Relaxed surfaces of Hf2Zr3N4 (P-3m1)

Miller indices refer to the conventional cell with roughly a = 3.2 Å, c = 13.3 Å. A slab's termination, or an adsorbate's site, needn't be the most stable one. Unless it was free, the lattice is the bulk crystal's, which may come from another functional.

A (10-13) slab with Hf4N4Zr2 beyond the crystal's formula (Hf20N36Zr26), relaxed in r2SCAN:
82
Lattice="3.2297 0 0 0 31.2629 0 0 0 25.0635" pbc="T T F"
N 1.615 1.873 7.542
Zr 0 3.42 7.534
N 1.615 26.807 7.669
N 1.615 30.037 7.734
Hf 0 0.331 7.788
Zr 0 28.402 7.901
N 0 11.006 8.029
N 0 14.2 7.987
Hf 1.615 15.699 7.975
Hf 0 25.378 7.964
N 0 7.931 8.091
Zr 1.615 6.353 8.202
Hf 1.615 9.467 8.247
Zr 1.615 12.586 8.186
N 0 0.364 9.89
Zr 1.615 2.024 9.9
Zr 0 17.457 9.962
N 1.615 15.854 10.092
Hf 1.615 23.554 10.103
N 0 25.173 10.105
Zr 1.615 26.84 10.06
N 0 28.529 10.1
Hf 1.615 30.078 10.056
N 0 22.018 10.212
N 1.615 12.741 10.324
Hf 0 14.345 10.301
Zr 1.615 20.435 10.341
Hf 0 7.878 10.413
N 1.615 9.457 10.374
Zr 0 11.088 10.428
Zr 0 4.697 10.45
N 1.615 6.337 10.481
Zr 0 0.438 12.228
N 1.615 23.649 12.295
Hf 0 28.528 12.348
N 1.615 30.075 12.292
Zr 1.615 16.047 12.41
Zr 0 25.301 12.359
N 1.615 26.959 12.401
N 1.615 20.519 12.512
Hf 0 22.106 12.503
Hf 1.615 12.777 12.56
N 0 14.363 12.552
Hf 1.615 6.354 12.716
N 0 7.923 12.663
Zr 1.615 9.582 12.704
Zr 0 18.836 12.654
Zr 1.615 3.181 12.835
N 0 4.807 12.772
N 0 11.234 12.768
Zr 1.615 23.795 14.636
N 0 28.546 14.582
Zr 1.615 30.185 14.613
Zr 0 14.448 14.723
N 0 22.141 14.739
N 0 25.425 14.689
Hf 1.615 27.005 14.65
Hf 1.615 20.538 14.763
N 1.615 12.865 14.852
Hf 0 4.804 15.007
N 1.615 6.353 14.964
Zr 0 8.042 15.003
N 1.615 9.71 14.958
Hf 0 11.329 14.96
N 0 19.029 14.971
Zr 1.615 17.426 15.101
Zr 0 1.596 15.164
N 1.615 3.256 15.173
Hf 0 25.416 16.816
Zr 0 22.297 16.878
Zr 0 28.53 16.861
N 1.615 23.877 17.034
N 1.615 26.952 16.973
Hf 1.615 9.505 17.1
Hf 0 19.184 17.088
N 1.615 20.683 17.076
Zr 1.615 6.481 17.162
Hf 1.615 3.289 17.275
N 0 4.845 17.329
N 0 8.075 17.394
Zr 1.615 0.2 17.529
N 0 1.747 17.522

A (10-13) slab with Hf2N2Zr beyond the crystal's formula (Hf20N38Zr28), relaxed in r2SCAN:
86
Lattice="3.2297 0 0 0 31.2629 0 0 0 25.0635" pbc="T T F"
N 1.615 1.771 7.541
Zr 0 3.321 7.511
Hf 0 0.23 7.82
N 1.615 26.694 7.799
N 1.615 29.918 7.792
N 0 10.987 7.851
N 0 14.208 7.889
Hf 1.615 15.697 7.887
N 0 7.891 7.986
N 1.615 23.607 8.003
Zr 0 28.288 7.992
Zr 1.615 6.318 8.108
Hf 1.615 9.465 8.125
Zr 1.615 12.566 8.062
Hf 0 25.175 8.1
Zr 0 22.002 8.151
N 0 0.313 9.925
Zr 1.615 1.97 9.898
Zr 0 17.506 9.865
N 1.615 15.877 10.024
Hf 1.615 30.021 10.115
Zr 0 11.102 10.245
Hf 0 14.358 10.184
N 0 25.155 10.235
Zr 1.615 26.827 10.191
N 0 28.48 10.185
Hf 0 7.871 10.301
N 1.615 9.455 10.263
N 1.615 12.759 10.257
N 0 22.046 10.344
Hf 1.615 23.577 10.284
Zr 0 4.671 10.379
N 1.615 6.323 10.381
Zr 1.615 20.403 10.359
Zr 0 0.429 12.261
N 0 14.388 12.414
Zr 1.615 16.046 12.354
Hf 0 28.526 12.445
N 1.615 30.063 12.358
N 0 7.926 12.541
Zr 1.615 9.58 12.539
N 0 11.246 12.547
Hf 1.615 12.83 12.503
N 1.615 23.636 12.517
Zr 0 25.302 12.525
N 1.615 26.957 12.522
Hf 1.615 6.357 12.618
N 1.615 20.495 12.65
Hf 0 22.053 12.56
N 0 4.819 12.705
Zr 0 18.837 12.71
Zr 1.615 3.191 12.802
N 1.615 12.837 14.72
Zr 0 14.48 14.705
N 0 28.56 14.683
Zr 1.615 30.211 14.684
N 1.615 9.727 14.828
Hf 0 11.306 14.779
N 0 22.124 14.807
Zr 1.615 23.781 14.819
N 0 25.428 14.801
Hf 1.615 27.011 14.762
Hf 0 4.862 14.949
N 1.615 6.403 14.879
Zr 0 8.056 14.873
Hf 1.615 20.524 14.88
N 0 19.005 15.039
N 1.615 3.306 15.139
Zr 0 1.65 15.166
Zr 1.615 17.377 15.198
Zr 1.615 12.881 16.913
Hf 0 25.417 16.939
Hf 1.615 9.708 16.964
Zr 0 22.316 17.002
Zr 0 28.564 16.955
Zr 1.615 6.594 17.072
N 0 11.276 17.06
N 1.615 26.992 17.077
Hf 1.615 3.389 17.243
Hf 0 19.186 17.176
N 1.615 20.675 17.175
N 1.615 23.896 17.212
N 0 4.965 17.271
N 0 8.188 17.265
N 0 1.848 17.522
Zr 1.615 0.299 17.553

A (10-13) slab with S added as an adsorbate (Hf16N32SZr24), relaxed in RPBE with the first 36 atoms held:
73
Lattice="6.5149 0 0 1.6287 15.7546 0 0 0 22.7705" pbc="T T F"
N 1.628 1.786 6.304
N 4.886 1.786 6.304
Zr 3.257 3.331 6.3
Zr 6.515 3.331 6.3
Hf 3.257 0.229 6.614
Hf 6.515 0.229 6.614
N 3.258 11.141 6.612
N 6.515 11.141 6.612
N 3.258 14.376 6.554
N 6.515 14.376 6.554
N 3.257 7.98 6.708
N 6.515 7.98 6.708
Hf 1.629 9.57 6.832
Hf 4.886 9.57 6.832
Zr 1.629 12.764 6.767
Zr 4.886 12.764 6.767
Zr 1.629 6.384 6.851
Zr 4.886 6.384 6.851
Zr 1.629 1.962 8.692
Zr 4.887 1.962 8.692
N 3.257 0.311 8.755
N 6.515 0.311 8.755
N 1.629 9.563 8.93
N 4.886 9.563 8.93
N 1.629 12.91 8.93
N 4.886 12.91 8.93
Hf 3.257 14.495 8.927
Hf 6.515 14.495 8.927
Zr 3.257 11.24 9.026
Zr 6.515 11.24 9.026
N 1.629 6.37 9.071
N 4.886 6.37 9.071
Hf 3.257 7.951 9.077
Hf 6.515 7.951 9.077
Zr 3.257 4.72 9.166
Zr 6.515 4.72 9.166
Zr 3.261 0.425 11.122
Zr 6.507 0.426 11.12
Zr 1.629 9.668 11.243
Zr 4.885 9.668 11.244
Hf 1.627 12.958 11.189
Hf 4.887 12.958 11.189
N 3.256 14.541 11.198
N 6.514 14.519 11.221
Hf 1.629 6.417 11.337
Hf 4.887 6.413 11.34
N 3.258 7.994 11.332
N 6.515 7.997 11.335
N 3.257 11.347 11.342
N 6.515 11.353 11.344
N 3.257 4.84 11.518
N 6.515 4.84 11.516
Zr 1.629 3.183 11.576
Zr 4.887 3.166 11.582
Hf 3.257 11.329 13.434
Hf 6.515 11.332 13.441
Zr 3.256 14.51 13.377
Zr 3.259 8.152 13.498
Zr 6.516 8.151 13.499
N 1.621 12.923 13.534
N 4.894 12.923 13.536
Zr 6.513 14.548 13.503
Hf 3.255 4.94 13.648
Hf 6.521 4.94 13.648
N 1.63 6.539 13.714
N 4.887 6.537 13.709
N 1.628 9.774 13.661
N 4.887 9.772 13.662
N 4.889 3.407 13.909
Zr 3.268 1.836 14.03
Zr 6.514 1.835 14.032
N 1.632 3.392 13.973
S 4.891 0.373 15.485
